Relaxed structures: amorphous SiO2/HfO2 with an oxide layer of 75% Al and 25% Mg

Each slab has the added oxide between SiO2 below and HfO2 above. Learned potentials melted, quenched and relaxed it. DFT then relaxed only its middle, for up to 12 steps.

A slab (Al6Hf24Mg2O107Si24), relaxed in r2SCAN:
163
Lattice="10.5 0 0 0 10.5 0 0 0 28" pbc="T T F"
O 6.974 1.133 5.011
O 1.548 0.157 5.236
O 4.211 0.313 5.192
O 9.504 0.503 5.202
O 8.792 3.213 5.201
Si 8.408 1.641 5.6
O 10.424 8.464 5.729
O 9.564 5.928 5.849
Si 5.689 0.572 5.862
Si 2.854 0.858 5.908
Si 0.152 10.073 5.895
O 3.076 2.492 5.983
Si 8.686 4.574 6.146
O 7.142 5.053 6.128
O 6.045 9.573 6.356
Si 9.586 7.378 6.627
O 4.683 4.481 6.745
O 8.088 7.968 6.726
O 5.433 1.809 6.899
Si 4.251 2.934 7.044
O 8.391 1.663 7.235
Si 5.97 5.375 7.192
O 5.741 6.997 7.271
Si 6.633 8.383 7.269
O 2.651 0.529 7.518
O 0.215 10.229 7.531
O 0.504 2.255 7.573
O 9.149 4.119 7.64
Si 9.465 2.589 8.037
Si 1.196 0.878 8.152
O 10.138 7.206 8.16
O 3.826 2.789 8.584
O 6.43 4.784 8.628
O 6.766 9.087 8.711
O 9.34 2.189 9.609
Si 0.403 6.933 9.559
O 1.92 7.467 9.689
O 1.045 0.812 9.768
O 0.341 5.352 10.014
Si 3.684 2.968 10.135
O 4.59 6.078 10.099
Si 5.771 5.003 10.161
O 4.648 8.712 10.236
Si 6.113 9.309 10.174
O 2.294 3.701 10.394
Al 3.524 7.402 10.427
O 9.257 10.123 10.425
Si 10.08 1.013 10.452
O 9.879 7.611 10.646
O 5.049 3.631 10.664
O 5.994 0.35 10.756
O 3.606 1.522 10.809
Si 1.258 4.65 11.141
O 7.27 8.601 11.154
Si 8.898 8.747 11.165
O 6.877 5.26 11.336
Si 4.793 0.924 11.694
O 2.122 5.793 11.882
O 10.113 1.387 12.032
O 8.107 3.114 12.209
O 3.3 7.781 12.313
O 0.582 3.847 12.357
O 4.063 10.246 12.489
Si 7.686 4.639 12.62
O 9.141 8.607 12.82
O 7.745 0.548 12.936
Si 8.747 1.809 12.898
O 5.108 1.989 12.918
O 8.935 5.624 12.902
Si 2.289 6.719 13.188
Si 4.156 8.875 13.26
Al 9.582 7.016 13.639
O 5.667 8.553 13.676
O 0.842 7.14 13.807
Hf 7.478 9.332 13.878
O 2.593 2.008 13.965
Hf 0.813 2.904 14.016
O 6.903 4.469 14.039
Si 4.181 2.07 14.254
O 9.448 2.189 14.322
O 3.282 6.101 14.27
O 3.174 8.922 14.489
O 4.437 3.606 14.976
O 8.544 7.483 15.059
O 1.455 4.285 15.241
Al 3.116 4.782 15.337
O 4.743 1.056 15.362
Al 6.152 3.974 15.471
O 8.05 10.231 15.463
O 0.924 0.019 15.711
Al 2.363 9.546 15.784
Mg 9.768 9.544 15.848
O 6.519 2.699 16.744
O 6.191 5.209 16.731
Mg 8.125 1.258 16.874
O 2.309 8.117 16.867
O 10.149 2.596 17.011
O 3.279 5.531 16.991
O 9.918 5.459 16.977
Hf 8.255 6.731 17.05
O 10.075 7.946 17.053
O 3.08 10.495 17.089
O 2.887 2.524 17.211
O 6.278 7.582 17.192
Hf 1.168 6.447 17.314
Hf 4.805 1.142 17.397
Hf 1.122 1.268 17.476
Al 4.966 6.279 17.642
O 9.596 0.126 17.66
O 6.612 0.17 17.654
Hf 9.896 3.869 18.49
O 8.084 5.171 18.544
Hf 6.564 3.826 18.554
Hf 3.049 3.889 18.636
Hf 6.262 9.005 18.617
Hf 2.93 9.055 18.629
O 1.283 4.96 18.656
Hf 10.096 9.09 18.724
O 4.837 4.973 18.886
O 4.522 7.602 18.938
O 8.21 8.038 18.893
O 1.289 10.245 18.895
O 4.595 10.166 18.94
O 4.797 2.454 19.012
O 8.202 2.593 19.034
O 1.135 2.492 19.141
O 1.188 7.614 19.079
O 2.93 3.611 20.73
O 6.441 3.609 20.733
O 9.938 3.611 20.733
O 2.934 8.859 20.725
O 6.442 8.859 20.727
O 9.937 8.86 20.726
O 2.932 1.082 20.925
O 6.438 1.081 20.922
O 9.935 1.083 20.928
O 2.936 6.331 20.926
O 6.434 6.329 20.922
O 9.934 6.33 20.926
Hf 1.184 2.198 21.217
Hf 4.685 2.196 21.209
Hf 8.187 2.2 21.215
Hf 1.184 7.445 21.207
Hf 4.686 7.446 21.21
Hf 8.185 7.447 21.208
Hf 2.933 4.859 22.317
Hf 6.435 4.862 22.316
Hf 9.934 4.86 22.319
Hf 2.934 10.107 22.312
Hf 6.437 10.11 22.312
Hf 9.934 10.107 22.313
O 1.184 0.753 22.743
O 4.685 0.755 22.735
O 8.184 0.757 22.742
O 1.187 3.564 22.693
O 4.682 3.564 22.681
O 8.19 3.565 22.692
O 1.183 6.007 22.74
O 4.686 6.007 22.743
O 8.181 6.008 22.74
O 1.187 8.81 22.682
O 4.686 8.814 22.681
O 8.188 8.814 22.683

A slab (Al6Hf24Mg2O107Si24), relaxed in r2SCAN:
163
Lattice="10.5 0 0 0 10.5 0 0 0 28" pbc="T T F"
O 3.003 5.303 5.069
O 2.218 7.992 5.103
O 0.328 6.162 5.302
O 0.389 10.054 5.339
O 3.007 0.001 5.632
O 3.948 2.685 5.623
Si 1.937 6.441 5.607
O 8.006 0.011 5.76
O 5.602 4.932 5.849
O 9.13 8.247 5.828
Si 4.059 4.326 5.915
Si 1.809 9.397 5.865
O 8.254 5.712 6.067
Si 9.46 9.825 6.123
Si 9.542 6.713 6.18
Si 3.913 1.186 6.342
O 5.473 0.71 6.498
Si 6.841 5.403 6.847
Si 6.946 0.243 7.004
O 2.064 6.485 7.232
O 3.537 4.511 7.396
O 1.465 8.93 7.427
O 9.767 10.467 7.613
O 6.519 6.773 7.67
O 10.076 6.903 7.707
O 3.166 1.264 7.787
O 7.048 4.171 7.902
O 6.835 9.361 7.874
O 7.665 1.368 7.955
Si 1.074 7.456 8.068
Si 9.141 1.09 8.629
Si 6.793 7.977 8.729
O 10.055 2.446 8.865
Si 3.122 4.255 8.939
O 5.344 2.148 8.97
Si 5.974 3.677 9.084
O 1.526 4.566 9.084
Si 3.821 1.589 9.206
O 4.686 4.675 9.43
O 8.135 7.536 9.513
O 1.051 7.561 9.631
Si 0.129 3.83 9.737
O 9.527 4.974 9.714
O 3.043 2.849 9.809
O 5.793 8.17 9.973
O 3.439 0.338 10.153
O 8.947 0.488 10.168
O 3.58 7.275 10.206
O 6.737 3.695 10.515
Al 8.861 6.351 10.559
Si 2.144 7.618 10.776
O 0.849 0.902 11.001
Si 4.913 7.489 11.118
Si 2.233 0.148 11.251
O 0.518 3.518 11.292
O 2.032 9.066 11.462
Si 9.815 0.619 11.551
Si 6.476 4.845 11.682
O 5.265 5.989 11.747
O 7.799 5.657 11.798
O 1.872 6.444 11.821
O 9.859 7.044 11.847
O 4.723 8.49 12.363
O 5.511 0.79 12.52
O 9.061 1.76 12.501
Mg 7.044 1.924 12.502
O 2.929 0.634 12.628
O 9.974 9.903 12.572
Si 0.547 6.587 12.734
Al 1.266 3.702 12.814
Mg 4.192 2.162 12.851
O 3.022 3.68 12.891
O 5.956 3.82 12.854
Al 4.37 10.064 12.931
O 0.787 5.235 13.646
Hf 4.344 4.773 13.97
O 0.883 7.628 13.969
Al 10.414 9.119 14.035
O 3.495 6.497 14.143
O 0.783 2.752 14.317
O 7.3 1.5 14.498
Hf 9.291 2.101 14.633
O 8.819 8.707 14.686
O 3.731 9.963 14.714
O 4.775 2.453 14.768
Al 1.919 6.174 14.878
O 8.545 3.812 14.965
O 0.974 10.201 14.991
Si 6.034 1.773 15.475
O 2.854 4.535 15.53
Si 2.387 0.018 15.646
O 5.592 4.986 15.596
Al 1.769 3.137 15.758
Si 8.337 7.873 15.929
O 8.502 6.252 16.048
O 2.541 1.559 16.246
Hf 4.748 8.957 16.223
O 5.754 0.337 16.288
O 0.932 6.216 16.296
Hf 7.417 4.507 16.438
O 6.745 8.131 16.374
O 9.567 1.548 16.526
O 3.621 7.293 16.751
O 6.568 2.563 16.854
O 2.841 9.639 16.958
O 9.535 8.177 17.072
Hf 4.403 5.465 17.244
O 1.095 3.382 17.379
Hf 10.085 6.069 17.584
O 9.03 4.31 17.826
O 6.345 5.719 17.816
Hf 9.85 2.462 18.229
O 3.661 3.997 18.228
O 5.091 9.231 18.175
Hf 6.345 0.711 18.27
Hf 2.76 2.314 18.444
Hf 2.524 8.148 18.501
Hf 6.413 7.649 18.558
O 7.585 9.548 18.608
O 0.963 9.308 18.787
O 4.514 1.325 18.936
O 1.071 6.694 18.919
Hf 9.513 8.979 18.888
O 8.114 1.507 18.978
O 4.44 6.798 19.011
O 8.362 7.031 18.982
O 0.987 1.515 19.059
O 2.797 2.719 20.642
O 6.294 2.72 20.639
O 9.795 2.721 20.639
O 2.797 7.966 20.626
O 6.301 7.97 20.625
O 9.804 7.967 20.623
O 2.799 0.192 20.83
O 6.298 0.193 20.833
O 9.8 0.193 20.827
O 2.801 5.437 20.825
O 6.299 5.44 20.817
O 9.799 5.439 20.823
Hf 1.049 1.308 21.121
Hf 4.548 1.309 21.125
Hf 8.05 1.309 21.122
Hf 1.051 6.554 21.105
Hf 4.549 6.556 21.104
Hf 8.05 6.557 21.103
Hf 2.799 3.972 22.224
Hf 6.298 3.975 22.219
Hf 9.797 3.973 22.221
Hf 2.799 9.215 22.213
Hf 6.3 9.217 22.215
Hf 9.801 9.216 22.211
O 1.045 2.674 22.596
O 4.55 2.677 22.599
O 8.047 2.679 22.595
O 1.049 5.117 22.639
O 4.55 5.121 22.639
O 8.046 5.123 22.637
O 1.049 7.918 22.581
O 4.553 7.924 22.577
O 8.052 7.924 22.577
O 1.049 10.361 22.643
O 4.546 10.364 22.648
O 8.052 10.365 22.643

A slab (Al6Hf24Mg2O107Si24), relaxed in r2SCAN:
163
Lattice="10.5 0 0 0 10.5 0 0 0 28" pbc="T T F"
O 7.656 1.917 5.226
O 2.867 2.865 5.191
O 5.545 3.432 5.157
O 0.218 3.483 5.152
O 0.972 0.906 5.289
O 0.403 8.743 5.346
O 8.999 10.304 5.346
O 10.279 6.094 5.463
O 8.203 4.44 5.562
Si 1.363 2.436 5.679
Si 7.058 3.302 5.774
Si 9.795 4.607 5.913
O 2.228 7.192 5.875
Si 0.024 10.211 5.867
Si 4.264 2.882 6.037
Si 7.805 0.562 6.091
Si 0.621 7.326 6.086
O 6.435 10.212 6.087
O 4.045 9.175 6.336
O 4.459 1.349 6.565
Si 3.308 7.849 6.884
Si 5.028 10.358 6.869
O 4.31 6.599 7.174
O 1.403 2.57 7.301
O 6.815 3.069 7.345
O 4.238 3.925 7.294
O 10.083 4.404 7.524
O 0.079 10.281 7.505
O 8.265 0.832 7.636
O 2.075 5.135 7.706
O 0.199 7.421 7.671
Si 3.682 5.298 7.928
Si 1.043 3.939 8.101
O 2.537 8.238 8.273
O 5.268 10.115 8.448
Si 9.358 0.05 8.557
Si 6.863 3.731 8.839
O 6.834 5.36 8.894
Si 1.12 7.862 8.908
O 8.405 9.52 9.361
O 8.232 3.274 9.541
O 3.882 5.339 9.495
O 5.736 7.616 9.511
O 9.924 1.179 9.599
O 1.328 3.554 9.702
O 5.566 3.28 9.776
O 0.375 8.957 9.847
Si 5.248 9.147 9.81
O 1.448 6.653 9.939
Si 6.596 6.396 10.176
Si 8.927 2.156 10.457
Si 4.693 4.426 10.534
O 3.794 9.212 10.47
Si 7.866 10.039 10.82
O 7.766 1.146 10.979
O 7.869 6.797 11.016
O 6.342 9.587 10.966
Si 1.789 3.64 11.263
O 5.671 5.481 11.255
O 3.481 3.873 11.503
Si 1.282 6.515 11.515
Si 0.069 8.995 11.468
O 9.698 2.843 11.663
O 9.107 9.59 11.828
O 1.062 4.983 11.855
O 10.432 7.364 11.93
Al 3.045 8.986 11.99
O 1.386 9.625 12.111
O 2.487 7.205 12.388
O 1.706 2.584 12.486
Mg 8.72 6.39 12.627
O 4.251 9.047 13.197
Hf 10.362 2.232 13.493
Mg 3.345 3.574 13.681
O 8.36 1.895 14.006
O 7.475 4.918 14.026
O 5.362 2.777 14.136
Al 2.223 7.038 14.221
Al 7.105 3.183 14.36
O 2.245 5.307 14.381
O 8.871 6.939 14.628
O 0.747 7.883 14.561
O 0.612 0.88 14.734
O 10.45 3.724 14.663
O 6.328 7.278 14.93
Hf 5.064 8.892 14.913
O 9.009 9.571 14.918
O 6.349 0.12 15.136
Si 7.471 6.164 15.134
O 3.729 0.324 15.154
Al 5.115 1.389 15.217
Si 9.834 8.212 15.246
O 3.435 7.591 15.35
O 2.62 3.026 15.504
Al 1.273 4.458 15.591
Hf 8.287 0.694 15.789
Hf 2.05 0.916 16.034
O 7.391 2.701 16.084
O 7.603 5.447 16.589
O 4.912 2.068 16.85
O 10.397 5.037 16.76
O 9.959 8.26 16.84
O 4.95 8.667 17.006
O 9.677 1.848 17.06
O 4.842 5.291 17.1
Hf 8.857 3.718 17.155
O 2.311 5.106 17.18
O 1.785 9.885 17.202
Hf 3.676 6.989 17.29
Hf 3.569 3.509 17.378
O 7.299 0.232 17.697
O 1.961 2.184 17.833
O 1.994 7.317 18.334
Hf 6.386 5.615 18.446
O 7.283 7.354 18.441
Hf 0.558 8.893 18.363
Hf 6.159 1.861 18.472
Hf 0.741 5.633 18.51
Hf 6.231 9.039 18.47
Al 0.367 1.876 18.635
O 7.393 3.7 18.573
O 10.221 3.622 18.918
O 5.075 0.222 19.028
O 10.288 0.201 18.999
O 4.731 3.446 19
O 4.821 7.083 18.991
O 10.056 7.072 19.039
O 0.812 1.896 20.606
O 6.061 1.895 20.604
O 0.814 5.397 20.607
O 6.064 5.397 20.606
O 0.813 8.895 20.605
O 6.063 8.895 20.606
O 3.534 1.894 20.8
O 8.785 1.893 20.799
O 3.534 5.392 20.801
O 8.786 5.393 20.801
O 3.535 8.891 20.801
O 8.785 8.893 20.801
Hf 4.648 0.143 21.088
Hf 9.899 0.143 21.088
Hf 4.648 3.642 21.089
Hf 9.9 3.642 21.089
Hf 4.65 7.142 21.09
Hf 9.899 7.144 21.09
Hf 2.063 1.891 22.189
Hf 7.312 1.891 22.189
Hf 2.063 5.391 22.192
Hf 7.313 5.391 22.191
Hf 2.063 8.89 22.191
Hf 7.313 8.891 22.189
O 0.767 0.145 22.563
O 3.208 0.141 22.612
O 6.016 0.146 22.562
O 8.458 0.141 22.612
O 0.766 3.645 22.563
O 3.209 3.641 22.615
O 6.017 3.645 22.561
O 8.459 3.641 22.614
O 0.766 7.147 22.565
O 3.208 7.139 22.614
O 6.016 7.145 22.565
O 8.457 7.141 22.613

A slab (Al6Hf24Mg2O107Si24), relaxed in r2SCAN:
163
Lattice="10.5 0 0 0 10.5 0 0 0 28" pbc="T T F"
O 1.528 5.65 5.059
O 10.086 7.745 5.159
O 7.409 8.107 5.247
O 4.692 8.739 5.2
O 2.846 0.21 5.308
O 0.362 1.265 5.334
O 2.357 2.89 5.261
O 3.949 4.829 5.684
Si 0.961 7.053 5.741
O 2.122 8.178 5.679
O 8.904 10.155 5.728
Si 1.901 1.433 5.822
Si 2.369 4.428 5.814
Si 8.849 8.543 5.88
Si 3.306 9.261 5.906
O 8.444 2.309 5.96
O 6.804 4.389 5.973
Si 5.981 8.136 6.01
Si 9.491 1.085 6.18
Si 5.364 5.053 6.454
O 5.612 6.641 6.494
Si 8.04 3.655 6.783
O 9.398 4.539 7.035
O 1.598 4.3 7.27
O 0.579 6.617 7.258
O 6.166 9.104 7.318
O 1.927 1.31 7.455
O 8.875 8.168 7.454
O 3.611 9.394 7.506
O 9.86 1.13 7.767
Si 0.256 5.11 7.773
O 5.057 4.369 7.885
O 7.438 3.297 8.26
Si 4.966 9.235 8.397
Si 0.757 1.27 8.572
Si 6.052 3.885 9.014
Si 8.659 8.066 9.027
O 7.615 6.86 9.136
O 5.053 0.061 9.256
O 5.125 7.836 9.314
O 0.69 2.654 9.407
O 0.014 5.084 9.363
O 7.958 9.434 9.538
O 5.316 2.677 9.742
O 1.079 0.214 9.76
O 6.092 5.153 10.021
Si 6.24 6.799 10.005
O 9.93 7.819 10.023
Si 5.346 1.193 10.341
Si 0.484 3.904 10.387
O 6.966 1.06 10.666
O 9.36 0.703 10.942
Si 8.002 10.317 10.875
O 1.875 4.371 11.073
Si 0.441 0.321 11.277
Mg 7.978 2.547 11.547
O 9.851 3.58 11.531
O 6.543 7.232 11.503
Si 0.114 7.83 11.505
O 4.423 1.035 11.606
O 1.38 6.853 11.644
O 0.59 9.328 11.863
Si 2.233 5.559 12.124
O 3.836 5.835 12.225
O 7.729 9.565 12.227
O 0.851 1.415 12.372
O 6.296 2.824 12.649
O 9.497 7.444 12.657
Al 7.605 7.903 12.66
Al 10.244 2.607 13.067
O 8.604 2.1 13.347
Hf 4.738 1.764 13.423
O 3.21 2.947 13.567
O 1.721 5.077 13.606
Si 4.712 6.215 13.597
O 6.227 5.733 13.797
O 4.509 7.815 13.76
Al 7.265 2.934 14.115
O 4.518 10.489 14.22
O 7.745 7.668 14.374
Si 2.82 4.215 14.497
Al 9.518 7.661 14.547
O 0.123 3.159 14.673
O 3.962 5.329 14.768
Si 4.415 9.011 14.875
O 7.949 4.231 15.029
Al 7.521 6.011 15.04
O 5.885 2.602 15.224
O 10.007 9.101 15.299
O 9.454 6.148 15.432
O 2.996 8.864 15.654
Mg 1.252 1.937 15.765
O 2.534 3.47 15.904
O 5.678 8.789 15.867
Hf 9.77 4.203 16.246
Hf 6.188 3.885 16.82
O 6.973 5.859 16.766
O 1.012 0.333 16.985
Hf 9.644 9.641 17.145
O 7.903 0.381 17.161
O 0.224 2.736 17.191
O 1.067 5.217 17.169
O 8.116 3.411 17.403
O 4.322 4.815 17.397
O 4.336 10.407 17.442
Hf 2.46 9.379 17.476
Al 2.596 4.194 17.578
Hf 6.352 9.472 17.565
O 8.178 8.328 17.717
O 0.559 8.351 17.895
O 5.874 2.54 18.283
O 2.685 2.601 18.44
O 2.914 7.624 18.369
Hf 7.656 6.577 18.605
O 5.859 7.797 18.642
Hf 7.995 1.762 18.741
Hf 0.953 6.546 18.654
Hf 4.303 1.341 18.795
Hf 0.722 1.63 18.796
Hf 4.427 6.335 18.755
O 9.537 5.868 18.981
O 9.682 0.156 19.067
O 2.516 0.106 19.235
O 2.582 5.242 19.216
O 6.183 5.276 19.241
O 6.151 0.182 19.253
O 9.612 2.641 19.439
O 0.851 6.517 20.85
O 4.35 6.517 20.847
O 7.849 6.519 20.85
O 0.848 1.268 20.851
O 4.349 1.267 20.853
O 7.851 1.27 20.852
O 0.854 3.991 21.046
O 4.352 3.99 21.047
O 7.852 3.992 21.046
O 0.856 9.242 21.048
O 4.352 9.241 21.048
O 7.852 9.242 21.047
Hf 2.603 5.105 21.334
Hf 6.102 5.106 21.333
Hf 9.603 5.106 21.332
Hf 2.605 10.356 21.338
Hf 6.102 10.356 21.337
Hf 9.604 10.355 21.335
Hf 0.852 2.519 22.435
Hf 4.352 2.52 22.437
Hf 7.853 2.52 22.435
Hf 0.853 7.769 22.434
Hf 4.352 7.768 22.434
Hf 7.851 7.77 22.434
O 2.6 1.228 22.807
O 6.102 1.227 22.807
O 9.602 1.223 22.807
O 2.604 6.477 22.804
O 6.1 6.476 22.804
O 9.601 6.474 22.805
O 2.603 3.668 22.864
O 6.103 3.668 22.861
O 9.602 3.665 22.858
O 2.603 8.918 22.866
O 6.102 8.917 22.863
O 9.603 8.914 22.858

A slab (Al6Hf24Mg2O107Si24), relaxed in r2SCAN:
163
Lattice="10.5 0 0 0 10.5 0 0 0 28" pbc="T T F"
O 2.196 9.582 5.01
O 3.457 1.497 5.149
O 4.907 9.695 5.168
O 2.229 6.995 5.295
O 3.56 4.339 5.392
O 10.252 8.343 5.525
Si 3.481 10.419 5.58
Si 1.383 8.343 5.729
O 7.583 8.795 5.78
Si 3.714 2.834 6.079
Si 2.72 5.62 6.059
Si 6.082 9.27 6.245
O 10.402 2.577 6.29
O 9.355 0.16 6.365
O 1.267 4.969 6.379
Si 9.071 9.065 6.436
O 5.261 2.635 6.599
O 6.335 0.138 7.06
Si 9.438 1.567 7.146
Si 0.986 3.529 7.053
O 5.471 8.047 7.109
O 2.467 2.821 7.176
O 3.37 10.364 7.22
O 7.912 2.169 7.298
O 3.667 6.087 7.305
O 1.453 8.596 7.335
Si 6.341 1.71 7.415
O 9.073 8.654 8.024
Si 4.519 7.212 8.117
Si 2.511 9.425 8.238
O 0.241 3.894 8.427
O 10.253 1.353 8.54
O 9.43 6.233 8.765
O 3.45 8.221 8.828
O 5.775 1.866 8.946
Si 9.017 7.707 9.279
O 5.342 6.561 9.365
O 1.76 10.241 9.355
Si 10.109 4.909 9.504
O 7.485 7.965 9.661
Si 0.747 0.956 9.757
O 9.049 3.988 10.394
Si 6.23 7.398 10.44
O 1.585 2.078 10.451
Si 5.521 2.108 10.506
O 0.72 5.501 10.498
O 9.939 8.143 10.517
O 10.255 0.224 10.845
O 4.421 3.232 10.931
O 6.934 2.59 11.108
O 5.397 8.624 11.057
O 5.154 0.727 11.273
Si 10.455 9.281 11.535
Si 8.238 3.325 11.616
O 6.912 6.55 11.624
O 2.863 5.186 11.939
Si 1.227 5.274 12.016
Si 5.438 9.858 12.087
Mg 2.069 2.212 12.252
Si 4.056 4.14 12.262
O 1.313 8.853 12.258
O 0.729 3.794 12.473
O 8.932 2.092 12.565
O 7.931 4.447 12.747
O 5.341 4.929 12.763
Si 6.788 5.593 12.904
O 9.502 9.447 12.887
O 6.908 9.897 12.877
O 0.615 6.364 13.018
Al 8.453 0.34 13.135
O 4.347 9.608 13.224
O 3.518 3.082 13.374
Al 10.287 2.826 13.546
O 0.922 1.531 13.752
Hf 0.647 8.088 14.014
O 6.928 6.453 14.272
O 1.889 9.663 14.842
O 8.324 0.482 14.85
O 9.848 3.726 14.924
Hf 7.096 8.529 14.877
Al 1.776 0.874 15.102
O 9.16 7.799 15.068
Hf 3.971 9.566 15.145
O 3.547 1.203 15.236
O 1.907 7.169 15.249
Al 3.638 3.104 15.293
O 5.004 4.278 15.349
O 5.212 7.812 15.313
O 1.987 3.788 15.605
O 5.948 10.18 15.621
Si 0.471 4.061 15.999
Al 7.183 0.825 16.095
Hf 5.592 5.884 16.147
O 1.325 1.304 16.688
O 0.246 5.564 16.717
O 7.567 5.377 16.823
Hf 9.053 6.895 16.887
O 6.862 2.349 16.968
O 3.688 5.887 17.035
O 7.366 8.116 16.964
Hf 2.079 7.094 17.147
O 3.334 8.789 17.055
O 3.952 2.96 17.328
O 10.426 3.246 17.351
O 0.177 8.111 17.37
O 8.001 0.206 17.569
Mg 8.913 1.938 17.837
Al 5.382 2.083 17.923
Si 1.305 1.584 18.252
O 5.303 0.378 18.398
O 5.574 5.514 18.418
Hf 3.774 4.537 18.596
O 10.342 0.906 18.656
Hf 7.329 4.606 18.746
Hf 7.12 9.344 18.66
O 1.922 5.535 18.776
Hf 3.779 9.588 18.815
O 2.192 0.362 18.901
Hf 0.151 4.595 18.86
O 9.028 5.827 18.853
Hf 0.304 9.45 18.856
O 1.727 2.921 19.162
O 5.575 3.154 19.308
O 8.818 3.225 19.297
O 1.999 8.32 19.266
O 5.407 8.392 19.273
O 8.927 8.628 19.277
O 0.196 4.327 20.929
O 3.695 4.326 20.931
O 7.198 4.328 20.93
O 0.196 9.576 20.911
O 3.692 9.574 20.911
O 7.195 9.575 20.913
O 0.198 1.804 21.12
O 3.7 1.802 21.12
O 7.199 1.804 21.121
O 0.196 7.049 21.112
O 3.697 7.05 21.114
O 7.197 7.049 21.113
Hf 1.949 2.918 21.416
Hf 5.448 2.918 21.416
Hf 8.948 2.92 21.416
Hf 1.947 8.167 21.396
Hf 5.447 8.166 21.396
Hf 8.947 8.165 21.396
Hf 0.198 0.329 22.499
Hf 3.698 0.328 22.499
Hf 7.199 0.329 22.5
Hf 0.197 5.585 22.509
Hf 3.697 5.586 22.51
Hf 7.197 5.586 22.51
O 1.948 1.479 22.935
O 5.45 1.479 22.938
O 8.948 1.478 22.938
O 1.945 4.294 22.884
O 5.447 4.294 22.884
O 8.946 4.294 22.885
O 1.946 6.735 22.929
O 5.447 6.736 22.931
O 8.947 6.735 22.931
O 1.948 9.541 22.864
O 5.446 9.54 22.863
O 8.95 9.539 22.864

A slab (Al6Hf24Mg2O107Si24), relaxed in r2SCAN:
163
Lattice="10.5 0 0 0 10.5 0 0 0 28" pbc="T T F"
O 2.8 1.732 5.05
O 3.78 4.45 5.143
O 2.109 9.531 5.282
O 5.702 6.305 5.398
O 2.849 6.98 5.475
Si 3.501 2.99 5.832
Si 4.111 5.93 5.793
O 8.087 7.658 5.868
Si 2.239 0.499 5.98
Si 1.842 8.138 6.124
O 0.204 7.961 6.18
O 4.866 2.257 6.322
O 8.111 5.045 6.271
Si 7.133 6.383 6.27
O 0.777 1.049 6.407
O 9.102 10.183 6.385
Si 9.228 8.556 6.637
O 8.94 2.442 6.695
Si 9.775 1.052 6.994
O 2.535 3.349 7.096
O 3.264 0.193 7.261
Si 8.142 3.76 7.296
O 4.159 5.885 7.417
O 6.579 3.515 7.573
O 2.259 8.384 7.692
Si 5.511 2.351 7.796
O 6.653 6.576 7.812
O 4.837 8.443 7.826
O 8.918 8.432 8.228
Si 3.508 9.333 8.155
Si 5.133 6.892 8.261
O 6.283 1.079 8.442
O 9.939 0.973 8.614
Si 2.794 3.078 8.666
O 8.663 4.085 8.806
O 4.367 2.756 8.865
O 1.866 1.865 9.236
O 2.363 4.503 9.399
Si 0.635 0.922 9.746
O 3.656 9.778 9.688
O 4.962 6.69 9.814
Si 8.624 8.656 9.79
Si 6.956 0.751 9.886
O 8.185 10.201 9.931
O 1.093 9.869 10.066
Si 7.886 3.754 10.207
O 7.462 2.21 10.301
O 6.521 4.618 10.455
O 1.839 7.019 10.639
O 7.403 7.86 10.567
O 9.9 8.095 10.597
Si 2.361 5.417 10.758
O 5.877 0.112 10.859
Si 0.948 8.435 10.94
Si 5.336 5.613 10.954
O 0.018 1.573 11.096
Si 4.323 10.2 11.118
O 9.016 3.857 11.364
O 3.866 5.134 11.389
O 3.681 0.98 11.847
O 1.44 4.63 11.827
Si 9.606 2.497 12.065
Si 7.143 7.463 12.099
O 4.366 8.894 12.07
O 5.969 6.392 12.225
O 1.077 8.865 12.499
O 8.458 1.638 12.765
O 8.47 7.061 12.945
Si 1.534 3.85 13.234
O 0.097 3.001 13.288
O 6.747 8.642 13.323
Al 4.081 1.554 13.46
O 2.839 2.909 13.622
Al 4.954 8.999 13.692
Al 0.358 9.59 13.868
O 5.708 2.235 13.969
Al 7.537 2.198 14.111
Si 8.173 8.113 14.174
O 9.231 9.282 14.208
O 4.25 10.491 14.342
O 7.562 3.926 14.536
O 1.445 4.819 14.51
O 4.425 7.964 15.024
O 4.216 5.117 15.118
O 1.282 10.256 15.116
Mg 9.887 3.402 15.307
Hf 5.755 3.854 15.384
O 8.542 1.728 15.524
Al 2.599 3.879 15.542
O 7.761 7.422 15.531
Mg 2.991 9.359 15.452
O 1.201 2.669 15.91
O 3.952 2.801 16.129
Hf 4.23 6.62 16.49
O 9.364 4.618 16.836
O 6.232 5.382 16.927
O 2.49 7.694 16.905
Hf 1.101 0.983 16.979
O 6.319 2.668 16.966
O 2.566 5.171 17.068
Hf 8.255 6.332 17.143
O 9.784 10.197 17.121
O 3.048 10.402 17.067
O 6.317 0.119 17.233
O 10.142 7.119 17.344
Hf 8.199 1.19 17.434
Hf 4.544 1.372 17.502
Al 1.286 6.498 17.775
O 10.114 2.067 17.923
O 4.821 7.972 18.044
O 2.452 2.098 18.174
O 7.923 7.933 18.365
Hf 6.306 3.989 18.614
Hf 9.917 8.892 18.603
Hf 2.855 9.035 18.623
Hf 9.662 3.821 18.658
Hf 2.966 3.901 18.716
Hf 6.334 9.197 18.651
O 7.935 2.702 18.849
O 4.734 2.699 18.969
O 1.021 4.987 19.013
O 8.066 5.251 19.046
O 1.143 10.282 18.96
O 4.569 5.194 19.085
O 1.27 7.764 19.072
O 8.135 10.357 19.136
O 4.549 10.37 19.154
O 2.839 3.992 20.756
O 6.339 3.991 20.758
O 9.838 3.993 20.759
O 2.839 9.241 20.756
O 6.338 9.242 20.757
O 9.838 9.243 20.756
O 9.84 6.521 20.95
O 2.839 1.268 20.952
O 6.34 1.269 20.954
O 9.839 1.27 20.953
O 2.839 6.519 20.954
O 6.34 6.518 20.953
Hf 1.088 0.157 21.238
Hf 4.589 0.156 21.241
Hf 8.088 0.158 21.241
Hf 1.088 5.407 21.241
Hf 4.589 5.407 21.241
Hf 8.09 5.406 21.241
Hf 2.839 2.742 22.34
Hf 6.339 2.744 22.342
Hf 9.839 2.742 22.342
Hf 2.84 7.992 22.341
Hf 6.341 7.991 22.341
Hf 9.84 7.991 22.339
O 1.092 4.037 22.713
O 4.585 4.037 22.714
O 8.086 4.038 22.716
O 1.087 9.287 22.712
O 4.589 9.287 22.714
O 8.088 9.287 22.714
O 1.088 1.596 22.764
O 4.589 1.596 22.765
O 8.09 1.598 22.766
O 1.088 6.846 22.766
O 4.59 6.846 22.766
O 8.092 6.846 22.766
